Relaxed structures from a DFT study of an O vacancy near the interface of amorphous Al2O3 on amorphous In3GaZn2O8

They can include metastable forms and reference structures, such as a clean host or a free molecule. Learned potentials proposed many of the starting structures, and made any amorphous part.

A periodic cell (Al52Ga10In30O157Zn20), relaxed in r2SCAN:
269
Lattice="11 0 0 0 11 0 0 0 26.1985" pbc="T T T"
Ga 5.101 5.074 0.194
O 0.336 10.075 0.183
O 7.45 9.373 0.323
In 8.089 3.629 0.451
O 5.475 6.948 0.631
In 2.322 3.656 0.703
Zn 6.975 0.218 0.82
Zn 3.615 0.328 0.814
O 5.87 3.269 1.014
O 8.97 5.327 1.123
In 3.352 7.459 1.136
In 9.355 9.108 1.13
O 1.207 7.735 1.179
O 3.614 5.203 1.339
In 10.935 6.031 1.518
O 9.046 2.315 1.686
Zn 10.912 2.285 1.704
O 3.229 9.665 1.755
O 3.239 2.04 1.923
Zn 1.275 9.758 1.981
O 0.862 3.915 2.3
O 5.802 0.201 2.361
O 9.445 7.542 2.492
O 8.837 10.583 2.549
O 0.808 0.745 2.625
In 5.326 2.214 2.73
Zn 8.17 5.939 2.782
O 3.897 7.259 3.135
Zn 4.172 5.279 3.354
Ga 2.298 1.51 3.493
Zn 8.848 2.848 3.53
In 4.261 9.45 3.591
Ga 10.22 0.019 3.717
O 0.56 6.505 3.665
O 0.245 9.428 3.686
O 7.145 2.021 3.901
O 9.406 4.607 4.048
O 4.842 3.668 4.106
In 7.229 10.787 4.125
Ga 10.229 7.748 4.212
O 3.526 0.361 4.296
Zn 2.303 7.108 4.337
O 6.134 9.033 4.262
In 0.617 4.411 4.352
In 6.518 6.925 4.539
O 10.052 1.63 4.566
O 2.665 5.269 4.773
O 1.805 2.588 4.901
O 8.633 7.248 5.185
O 2.997 8.683 5.239
Zn 1.266 9.52 5.38
O 8.997 10.278 5.426
In 6.367 2.941 5.623
O 6.908 5.006 5.772
Zn 4.364 0.546 6.036
O 6.411 0.559 5.997
O 10.952 8.152 5.99
In 9.001 5.071 6.113
In 3.159 3.963 6.21
O 5.286 7.015 6.292
O 0.157 4.853 6.359
In 9.2 1.136 6.453
Zn 1.27 1.59 6.541
O 4.54 2.441 6.556
O 8.197 2.992 6.77
In 8.976 8.484 6.923
O 1.344 10.668 6.875
Zn 0.452 6.583 7.122
In 3.973 8.288 7.147
Zn 5.909 5.537 7.351
O 10.709 1.893 7.566
O 4.354 10.343 7.609
O 2.167 2.889 7.735
O 9.465 6.473 7.739
O 1.882 7.77 7.905
In 6.468 10.799 8.008
O 4.213 4.767 8.084
O 7.27 8.816 8.072
Ga 1.015 9.479 8.206
O 8.405 0.569 8.346
In 4.04 2.588 8.684
O 10.249 9.202 8.799
O 5.978 1.751 8.881
In 7.811 2.804 8.855
O 6.872 4.845 8.957
In 0.419 3.055 9.086
Zn 8.678 5.623 9.282
O 4.449 8.091 9.285
O 9.492 3.867 9.699
Zn 2.349 7.518 9.835
O 1.852 9.685 9.852
In 3.976 10.158 9.871
O 3.266 1.129 9.991
In 6.619 8.244 10.007
In 9.331 0.085 10.121
In 4.896 5.212 10.072
O 6.087 10.304 10.223
Ga 10.212 8.066 10.338
O 10.868 1.402 10.427
O 1.873 3.752 10.387
O 8.552 7.23 10.439
O 0.589 6.93 10.633
Zn 1.503 0.463 10.658
O 4.678 3.255 10.713
O 7.992 1.668 10.843
Zn 6.001 1.612 10.899
O 3.257 6.312 11.063
O 6.068 6.506 11.19
Ga 3.041 2.74 11.542
O 9.898 9.535 11.51
In 9.3 2.929 11.815
In 1.472 5.311 11.84
O 3.747 9.553 12.013
Zn 7.925 6.349 12.137
O 2.131 1.289 12.322
In 4.521 7.503 12.291
O 10.87 4.03 12.417
O 7.997 4.497 12.588
O 6.29 8.626 12.613
O 5.315 1.263 12.672
O 2.922 4.065 12.837
Zn 5.526 10.382 12.764
O 10.029 1.405 13.294
Ga 9.934 8.962 13.279
O 8.717 7.558 13.49
Ga 0.849 1.44 13.585
In 2.463 9.475 13.636
O 0.632 8.379 13.735
O 0.945 5.657 14.037
O 3.421 7.54 13.994
Al 10.975 4.225 14.143
Ga 5.89 2.065 14.193
O 5.697 3.912 14.233
Al 7.551 4.2 14.267
Zn 3.862 4.502 14.341
O 7.7 2.404 14.481
In 7.142 8.52 14.543
O 1.311 10.95 14.572
O 0.94 2.877 14.725
O 6.335 10.45 14.657
O 9.4 9.915 14.799
Al 0.756 7.09 14.949
O 9.463 4.485 15.034
In 9.147 1.067 15.195
O 7.293 5.691 15.34
O 3.053 9.384 15.724
Al 3.639 7.635 15.837
O 5.239 1.571 15.915
O 4.043 5.763 15.884
Al 8.978 5.965 15.945
O 10.212 7.251 15.859
O 5.618 7.679 15.906
O 1.923 6.889 16.229
Al 6.139 0.062 16.273
O 2.999 3.517 16.283
Al 9.754 8.958 16.29
Al 1.804 10.524 16.262
Al 5.769 5.847 16.355
Al 1.225 2.634 16.477
O 8.071 8.462 16.602
O 10.392 2.045 16.677
Al 2.372 5.185 16.677
O 7.825 0.379 16.78
O 2.051 1.139 16.882
Al 4.529 2.862 16.943
O 0.263 9.732 16.935
O 0.638 4.301 17.038
O 5.725 4.177 17.201
Al 9.779 3.571 17.368
O 5.479 9.849 17.378
O 8.889 5.158 17.527
Al 6.523 8.277 17.456
O 8.036 2.876 17.796
O 3.847 7.748 17.85
O 6.61 6.414 17.931
Al 7.259 4.448 18.073
O 2.567 10.261 18.228
Al 7.911 1.223 18.327
Al 4.064 9.405 18.32
O 4.196 2.03 18.447
O 2.532 5.296 18.437
Al 2.529 1.141 18.707
Al 0.8 9.629 18.671
O 1.415 2.569 18.828
Al 2.667 6.968 18.907
Al 1.085 4.368 19.067
O 1.286 8.004 19.134
O 6.458 0.615 19.152
O 10.18 3.49 19.173
O 6.8 8.561 19.219
O 10.117 9.103 19.285
O 9.305 0.894 19.378
O 0.019 5.757 19.441
O 0.757 0.2 19.584
Al 10.87 1.855 19.556
Al 7.179 6.829 19.654
O 7.462 4.738 19.83
Al 9.409 5.039 19.927
Al 10.631 7.444 19.898
Al 5.059 1.561 19.955
O 8.888 6.807 20.02
O 4.497 9.373 20.127
Al 6.354 10.015 20.251
Al 9.451 10.365 20.28
O 3.313 0.913 20.406
O 3.356 6.812 20.522
O 5.868 6.405 20.805
O 1.796 4.311 20.909
O 5.879 2.834 20.969
O 7.929 10.216 21.069
Al 6.107 4.64 21.222
Al 4.767 7.784 21.249
O 0.417 1.9 21.302
O 5.525 0.366 21.36
Al 0.933 0.179 21.481
Al 3.769 10.518 21.458
O 9.809 4.628 21.613
Al 2.885 5.522 21.615
O 0.111 7.433 21.617
O 2.07 9.805 21.567
O 10.381 10.409 21.761
O 6.117 8.755 21.971
Al 1.33 3.109 22.115
O 4.333 4.635 22.181
Al 6.452 1.649 22.329
Al 1.654 8.142 22.406
Al 0.048 5.761 22.52
O 3.601 8.148 22.621
Al 7.488 9.571 22.649
O 8.105 2.29 22.728
O 7.163 4.896 22.694
O 1.825 6.281 22.812
Al 8.774 4.102 22.951
O 2.733 2.459 23.062
O 3.934 10.868 23.283
O 0.565 4.043 23.36
O 1.014 0.416 23.451
Al 4.11 3.481 23.508
O 8.91 8.915 23.482
Al 10.389 9.999 23.456
O 6.904 0.033 23.553
O 5.485 2.379 23.663
O 9.722 5.898 23.743
Al 2.649 0.868 23.886
O 0.675 8.789 23.87
Al 6.522 5.749 24.093
Al 8.572 1.594 24.317
O 4.874 6.242 24.324
Al 4.041 7.78 24.262
Al 9.152 7.389 24.418
Al 5.336 10.671 24.361
O 9.812 0.355 24.573
O 9.274 3.375 24.619
O 7.44 7.096 24.786
O 5.276 8.974 24.872
Al 10.985 3.847 24.989
O 4.024 3.6 25.325
O 6.571 4.463 25.295
Al 0.533 0.609 25.365
O 2.702 7.969 25.363
Al 5.686 2.479 25.508
O 2.354 0.682 25.574
Al 0.91 8.386 25.65
O 7.424 1.755 25.664
O 5.121 0.723 25.777
O 10.138 7.792 25.809
O 0.433 2.339 25.903
Al 6.446 8.089 25.902
O 0.823 4.978 26.028

A periodic cell (Al52Ga10In30O157Zn20, charge +1, net moment 1 μB), relaxed in r2SCAN:
269
Lattice="11 0 0 0 11 0 0 0 26.1985" pbc="T T T"
O 0.406 10.131 0.172
In 8.204 3.592 0.323
Ga 5.16 4.999 0.257
O 7.46 9.328 0.332
In 2.317 3.64 0.606
O 5.556 6.869 0.643
Zn 6.92 0.146 0.848
Zn 3.585 0.352 0.802
O 5.896 3.241 1.012
O 9.037 5.296 1.123
In 3.425 7.441 1.134
In 9.372 9.141 1.137
O 1.282 7.778 1.202
O 3.623 5.18 1.325
In 0.008 6.074 1.472
Zn 10.923 2.398 1.613
O 9.059 2.32 1.683
O 3.269 9.676 1.741
O 3.257 2.063 1.914
Zn 1.318 9.766 1.962
O 0.89 3.975 2.278
O 5.796 0.157 2.422
O 9.447 7.564 2.504
O 0.82 0.826 2.558
O 8.835 10.594 2.554
In 5.346 2.191 2.715
Zn 8.421 5.871 2.867
O 3.961 7.247 3.147
Zn 4.101 5.234 3.327
Ga 2.302 1.569 3.477
Zn 8.841 2.811 3.52
Ga 10.299 0.121 3.557
In 4.275 9.498 3.583
O 0.573 6.545 3.654
O 0.255 9.496 3.668
O 7.147 2.001 3.915
O 4.902 3.689 4.044
O 9.393 4.575 4.073
Ga 10.246 7.804 4.202
O 6.147 9.007 4.239
In 7.252 10.781 4.176
O 3.48 0.381 4.298
In 0.634 4.451 4.323
Zn 2.332 7.131 4.324
O 10.02 1.586 4.579
In 6.501 6.998 4.703
O 2.677 5.286 4.782
O 1.775 2.623 4.89
O 8.621 7.22 5.132
O 2.985 8.72 5.224
Zn 1.254 9.562 5.385
In 6.316 2.96 5.598
O 8.876 10.229 5.555
O 6.887 5.065 5.728
Zn 4.303 0.593 6.047
O 6.33 0.564 5.99
O 10.92 8.18 5.966
In 9.002 5.024 6.144
In 3.061 4.027 6.3
O 0.181 4.894 6.328
O 5.212 7.016 6.356
In 9.177 1.113 6.469
Zn 1.205 1.63 6.523
O 4.487 2.504 6.532
O 8.133 3.002 6.741
In 8.946 8.493 6.931
O 1.228 10.71 6.885
Zn 0.427 6.62 7.107
In 3.912 8.329 7.171
Zn 5.874 5.521 7.364
O 10.634 2.069 7.488
O 4.3 10.379 7.616
O 9.427 6.464 7.712
O 2.134 2.857 7.765
O 1.841 7.803 7.896
In 6.44 10.798 7.995
O 4.167 4.777 8.104
O 7.211 8.799 8.051
Ga 0.969 9.508 8.224
O 8.381 0.585 8.365
In 4.022 2.577 8.687
In 7.79 2.801 8.85
O 10.208 9.19 8.797
O 5.955 1.752 8.867
O 6.845 4.842 8.936
In 0.386 3.049 9.117
Zn 8.649 5.628 9.286
O 4.401 8.117 9.294
O 9.452 3.873 9.706
Zn 2.32 7.543 9.845
O 1.825 9.689 9.857
In 3.958 10.173 9.894
O 3.247 1.135 10.011
In 6.587 8.247 9.999
In 4.858 5.209 10.092
In 9.27 0.084 10.164
O 6.081 10.31 10.207
Ga 10.188 8.069 10.346
O 10.845 1.37 10.376
O 1.858 3.755 10.387
O 8.526 7.235 10.427
O 0.564 6.928 10.621
Zn 1.48 0.458 10.674
O 4.661 3.251 10.71
Zn 5.974 1.612 10.898
O 7.961 1.678 10.855
O 3.233 6.324 11.065
O 6.043 6.514 11.173
Ga 3.021 2.737 11.547
O 9.876 9.536 11.516
In 9.249 2.949 11.838
In 1.457 5.314 11.838
O 3.735 9.56 12.02
Zn 7.901 6.371 12.137
O 2.101 1.293 12.325
In 4.505 7.508 12.295
O 10.857 4.019 12.4
O 7.953 4.515 12.572
O 6.278 8.623 12.612
O 5.297 1.26 12.674
O 2.914 4.07 12.833
Zn 5.516 10.381 12.788
O 10.006 1.403 13.285
Ga 9.925 8.969 13.29
O 8.706 7.565 13.487
Ga 0.824 1.439 13.593
In 2.451 9.477 13.643
O 0.625 8.377 13.729
O 0.935 5.657 14.024
O 3.412 7.54 14.001
Al 10.961 4.227 14.125
Ga 5.878 2.078 14.186
O 5.684 3.921 14.237
Al 7.54 4.216 14.263
Zn 3.853 4.518 14.336
O 7.691 2.414 14.464
In 7.131 8.507 14.55
O 1.292 10.95 14.577
O 0.916 2.881 14.728
O 6.333 10.441 14.659
O 9.402 9.923 14.809
Al 0.751 7.087 14.944
O 9.44 4.505 14.979
In 9.13 1.075 15.198
O 7.282 5.704 15.339
O 3.042 9.385 15.727
Al 3.634 7.637 15.843
O 5.233 1.572 15.906
O 4.04 5.762 15.892
Al 8.976 5.956 15.931
O 10.205 7.248 15.852
O 5.613 7.682 15.919
O 1.915 6.883 16.227
Al 6.131 0.062 16.269
O 2.986 3.514 16.283
Al 9.752 8.954 16.292
Al 1.79 10.52 16.263
Al 5.766 5.848 16.365
Al 1.21 2.633 16.477
O 8.069 8.469 16.607
O 10.375 2.049 16.688
Al 2.37 5.183 16.681
O 7.812 0.387 16.785
O 2.03 1.134 16.888
Al 4.526 2.865 16.932
O 0.261 9.72 16.948
O 0.629 4.291 17.07
O 5.726 4.175 17.208
Al 9.775 3.558 17.422
O 5.483 9.854 17.389
O 8.887 5.14 17.507
Al 6.526 8.281 17.464
O 8.033 2.865 17.837
O 6.618 6.412 17.944
O 3.851 7.755 17.852
Al 7.265 4.446 18.079
O 2.57 10.255 18.239
Al 7.914 1.207 18.341
Al 4.072 9.408 18.333
O 4.192 2.012 18.427
O 2.537 5.295 18.439
Al 2.526 1.128 18.703
Al 0.807 9.612 18.68
O 1.412 2.555 18.848
Al 2.686 6.964 18.911
Al 1.101 4.359 19.078
O 1.298 7.987 19.149
O 6.467 0.593 19.185
O 10.169 3.478 19.226
O 6.819 8.56 19.23
O 10.132 9.083 19.307
O 9.308 0.877 19.396
O 0.026 5.73 19.5
O 0.76 0.185 19.601
Al 10.875 1.841 19.574
Al 7.205 6.829 19.656
O 7.478 4.735 19.841
Al 5.051 1.536 19.924
Al 10.652 7.429 19.926
Al 9.416 5.028 20.003
O 8.905 6.8 20.058
O 4.524 9.372 20.144
Al 6.38 10.001 20.28
Al 9.473 10.349 20.297
O 3.345 0.887 20.402
O 3.405 6.803 20.512
O 5.907 6.41 20.824
O 5.87 2.841 20.913
O 1.845 4.291 20.889
O 7.958 10.188 21.102
Al 6.11 4.65 21.207
O 0.429 1.89 21.319
Al 4.796 7.78 21.252
O 5.55 0.359 21.405
Al 0.944 0.17 21.489
Al 3.784 10.495 21.482
Al 2.932 5.503 21.591
O 0.148 7.417 21.64
O 2.087 9.807 21.583
O 9.768 4.639 21.716
O 10.402 10.392 21.781
O 6.144 8.745 21.989
Al 1.391 3.086 22.097
Al 6.396 1.713 22.24
O 4.37 4.61 22.167
Al 1.699 8.129 22.411
Al 0.134 5.748 22.549
O 3.639 8.177 22.614
O 8.085 2.122 22.714
O 7.176 4.79 22.689
Al 7.558 9.472 22.659
O 1.915 6.287 22.793
Al 8.71 3.849 22.893
O 2.793 2.42 23.021
O 0.675 4.054 23.323
O 3.962 10.841 23.322
O 1.028 0.408 23.476
Al 4.137 3.467 23.502
O 8.989 8.84 23.485
Al 10.458 9.956 23.47
O 5.513 2.345 23.654
O 7.018 10.904 23.679
Al 2.671 0.864 23.893
O 0.745 8.771 23.889
O 10.102 5.949 23.975
Al 6.581 5.691 24.088
Al 8.329 1.164 24.244
Al 4.082 7.75 24.242
O 4.954 6.244 24.267
Al 5.364 10.61 24.39
Al 9.272 7.362 24.48
O 9.807 0.278 24.577
O 9.248 3.511 24.571
O 7.543 7.017 24.786
Al 10.921 4.109 24.89
O 5.327 8.915 24.884
Al 0.516 0.703 25.347
O 4.053 3.575 25.313
O 6.582 4.408 25.292
O 2.769 7.961 25.376
Al 5.712 2.458 25.511
O 2.353 0.821 25.586
O 7.434 1.698 25.666
Al 0.982 8.423 25.667
O 5.142 0.685 25.792
O 0.392 2.463 25.838
O 10.195 7.848 25.889
Al 6.507 8.009 25.885
O 0.905 5.056 26.01

A periodic cell (Al52Ga10In30O157Zn20, charge +2), relaxed in r2SCAN:
269
Lattice="11 0 0 0 11 0 0 0 26.1985" pbc="T T T"
Ga 5.089 5.208 0.05
O 0.345 10.087 0.175
O 7.499 9.423 0.295
In 8.072 3.652 0.561
In 2.388 3.712 0.655
O 5.548 7.022 0.671
Zn 6.94 0.219 0.81
Zn 3.626 0.37 0.803
O 5.931 3.208 0.997
In 9.408 9.188 1.042
In 3.43 7.53 1.134
O 1.286 7.788 1.165
O 3.664 5.275 1.267
In 10.94 6.13 1.399
O 8.957 5.241 1.527
Zn 10.95 2.414 1.612
O 9.096 2.306 1.753
O 3.292 9.714 1.762
O 3.32 2.079 1.938
Zn 1.347 9.739 1.942
O 0.941 3.968 2.234
O 5.856 0.139 2.447
O 9.616 7.638 2.385
O 0.845 0.829 2.51
O 8.869 10.553 2.594
In 5.431 2.19 2.707
O 3.936 7.313 3.141
Zn 4.231 5.335 3.283
Zn 8.697 5.896 3.311
Ga 10.354 0.118 3.501
Ga 2.328 1.541 3.454
Zn 8.934 2.724 3.615
O 0.611 6.529 3.637
In 4.283 9.467 3.622
O 0.352 9.533 3.694
O 5.263 3.886 3.847
O 7.207 1.97 3.991
Ga 10.355 7.887 4.097
In 7.269 10.742 4.19
O 3.444 0.34 4.326
In 0.788 4.478 4.267
O 9.597 4.394 4.366
Zn 2.383 7.074 4.36
O 6.132 8.965 4.359
O 10.098 1.459 4.679
O 2.829 5.21 4.689
O 1.774 2.61 4.842
O 8.641 7.208 4.809
O 2.922 8.719 5.253
In 6.3 3.121 5.534
In 6.632 7.279 5.451
Zn 1.25 9.622 5.469
O 8.819 10.147 5.65
O 7.071 5.167 5.928
O 10.939 8.122 5.907
O 6.269 0.474 5.973
Zn 4.308 0.666 6.037
Zn 1.035 1.702 6.409
In 2.846 4.111 6.449
O 0.737 4.888 6.411
O 4.898 6.776 6.431
O 4.456 2.617 6.452
In 9.329 4.473 6.452
In 9.213 1.008 6.552
O 7.954 2.808 6.8
In 9.105 8.409 6.916
O 0.799 10.796 6.912
Zn 0.52 6.626 7.095
O 10.452 2.606 7.227
In 3.795 8.317 7.177
Zn 5.775 5.322 7.419
O 9.539 6.239 7.629
O 7.103 8.435 7.576
O 4.246 10.361 7.603
O 2.089 2.604 7.798
O 1.775 7.894 7.916
In 6.458 10.688 7.89
O 4.056 4.667 8.202
Ga 0.886 9.591 8.299
O 8.391 0.479 8.407
In 4.008 2.464 8.651
O 10.15 9.054 8.77
O 5.905 1.605 8.92
In 7.685 2.717 8.909
O 6.794 4.762 9.002
In 0.355 2.966 9.116
O 4.363 8.039 9.238
Zn 8.645 5.521 9.259
In 6.532 7.986 9.649
O 9.395 3.758 9.736
Zn 2.228 7.566 9.874
O 1.848 9.643 9.87
In 4.049 10.106 9.882
O 10.916 1.079 9.957
O 6.249 10.027 9.958
O 3.338 1.047 10.063
In 4.721 5.174 10.156
In 9.165 0.063 10.297
O 8.457 7.167 10.313
O 1.798 3.731 10.387
Ga 10.115 8.008 10.351
O 0.487 6.875 10.618
Zn 1.541 0.411 10.663
O 4.61 3.213 10.721
O 7.889 1.661 10.918
Zn 5.871 1.65 10.951
O 3.153 6.351 11.08
O 5.973 6.516 11.113
O 9.828 9.479 11.511
Ga 2.968 2.745 11.557
In 1.39 5.301 11.848
In 9.086 3.006 11.95
O 3.764 9.562 12.003
Zn 7.781 6.473 12.126
O 2.026 1.312 12.286
In 4.49 7.506 12.297
O 10.791 3.974 12.413
O 7.864 4.605 12.591
O 5.288 1.201 12.71
O 6.242 8.556 12.732
O 2.905 4.098 12.814
Zn 5.504 10.325 12.901
O 9.966 1.338 13.204
Ga 9.914 8.95 13.303
O 8.699 7.555 13.476
Ga 0.774 1.424 13.581
In 2.447 9.473 13.633
O 0.621 8.376 13.702
O 0.886 5.659 13.995
O 3.378 7.543 13.992
Al 10.927 4.226 14.14
Ga 5.886 2.052 14.206
O 5.657 3.892 14.253
Al 7.486 4.25 14.281
O 7.712 2.43 14.371
Zn 3.817 4.474 14.367
In 7.143 8.496 14.607
O 1.295 10.954 14.557
O 0.899 2.872 14.694
O 6.374 10.465 14.697
O 9.396 9.915 14.814
Al 0.74 7.091 14.926
O 9.408 4.505 15
In 9.111 1.063 15.179
O 7.257 5.723 15.357
O 3.052 9.4 15.707
O 10.196 7.261 15.836
Al 3.62 7.644 15.841
O 5.254 1.58 15.93
O 4.026 5.775 15.884
Al 8.959 5.977 15.944
O 5.598 7.694 15.942
O 2.993 3.524 16.248
O 1.9 6.889 16.207
Al 6.142 0.071 16.312
Al 9.757 8.962 16.312
Al 1.805 10.535 16.256
Al 5.739 5.868 16.39
Al 1.208 2.638 16.452
O 10.368 2.057 16.638
O 8.071 8.461 16.627
Al 2.355 5.192 16.672
O 7.832 0.397 16.787
O 2.043 1.153 16.867
Al 4.524 2.877 16.944
O 0.272 9.734 16.927
O 0.629 4.303 17.007
O 5.715 4.192 17.211
Al 9.771 3.574 17.372
O 5.482 9.855 17.404
O 8.888 5.166 17.519
Al 6.519 8.283 17.485
O 8.031 2.89 17.791
O 3.828 7.759 17.846
O 6.607 6.421 17.955
Al 7.256 4.463 18.079
O 2.574 10.274 18.214
Al 7.921 1.242 18.336
Al 4.061 9.409 18.333
O 4.193 2.043 18.447
O 2.53 5.298 18.427
Al 2.531 1.15 18.698
Al 0.809 9.632 18.661
O 1.415 2.578 18.82
Al 2.669 6.967 18.914
Al 1.095 4.372 19.074
O 1.295 8.012 19.14
O 6.464 0.633 19.153
O 10.184 3.495 19.168
O 6.812 8.569 19.239
O 10.123 9.108 19.271
O 9.319 0.905 19.375
O 0.032 5.761 19.442
O 0.771 0.206 19.569
Al 10.879 1.864 19.558
Al 7.197 6.838 19.671
O 7.476 4.742 19.837
Al 9.419 5.044 19.927
Al 10.642 7.451 19.896
Al 5.065 1.577 19.959
O 8.904 6.813 20.027
O 4.512 9.38 20.134
Al 6.37 10.033 20.254
Al 9.466 10.372 20.271
O 3.316 0.92 20.407
O 3.38 6.813 20.517
O 5.892 6.411 20.825
O 1.829 4.315 20.903
O 5.891 2.842 20.986
O 7.947 10.238 21.07
Al 6.132 4.647 21.229
Al 4.795 7.794 21.241
O 0.444 1.898 21.298
Al 0.966 0.177 21.445
O 5.537 0.378 21.363
Al 3.793 10.53 21.457
O 9.829 4.629 21.608
Al 2.912 5.529 21.618
O 0.129 7.438 21.615
O 2.101 9.805 21.574
O 10.412 10.416 21.743
O 6.143 8.766 21.983
Al 1.363 3.106 22.1
O 4.36 4.657 22.212
Al 6.488 1.649 22.334
Al 1.678 8.139 22.398
Al 0.073 5.761 22.498
O 3.637 8.124 22.622
Al 7.52 9.587 22.649
O 8.139 2.306 22.744
O 7.191 4.901 22.702
O 1.844 6.284 22.809
Al 8.802 4.106 22.953
O 2.759 2.446 23.056
O 0.591 4.043 23.337
O 3.957 10.863 23.29
Al 10.439 10.041 23.444
O 6.931 0.052 23.549
O 1.023 0.408 23.459
Al 4.139 3.461 23.494
O 8.954 8.951 23.489
O 5.524 2.38 23.681
O 9.754 5.898 23.735
Al 2.662 0.856 23.876
O 0.701 8.796 23.864
Al 6.599 5.769 24.098
Al 8.606 1.628 24.341
Al 4.091 7.803 24.258
O 4.929 6.246 24.414
Al 9.216 7.412 24.381
Al 5.369 10.683 24.352
O 9.84 0.381 24.589
O 9.285 3.412 24.653
O 7.502 7.125 24.786
O 5.327 8.986 24.862
Al 0.001 3.876 24.955
O 4.056 3.622 25.312
O 6.637 4.521 25.344
Al 0.553 0.637 25.356
O 2.757 7.998 25.355
Al 5.733 2.481 25.518
O 2.373 0.69 25.571
Al 0.969 8.397 25.621
O 7.472 1.764 25.692
O 5.166 0.714 25.797
O 10.203 7.742 25.804
O 0.486 2.38 25.867
Al 6.505 8.124 25.895
O 0.814 5.024 25.994
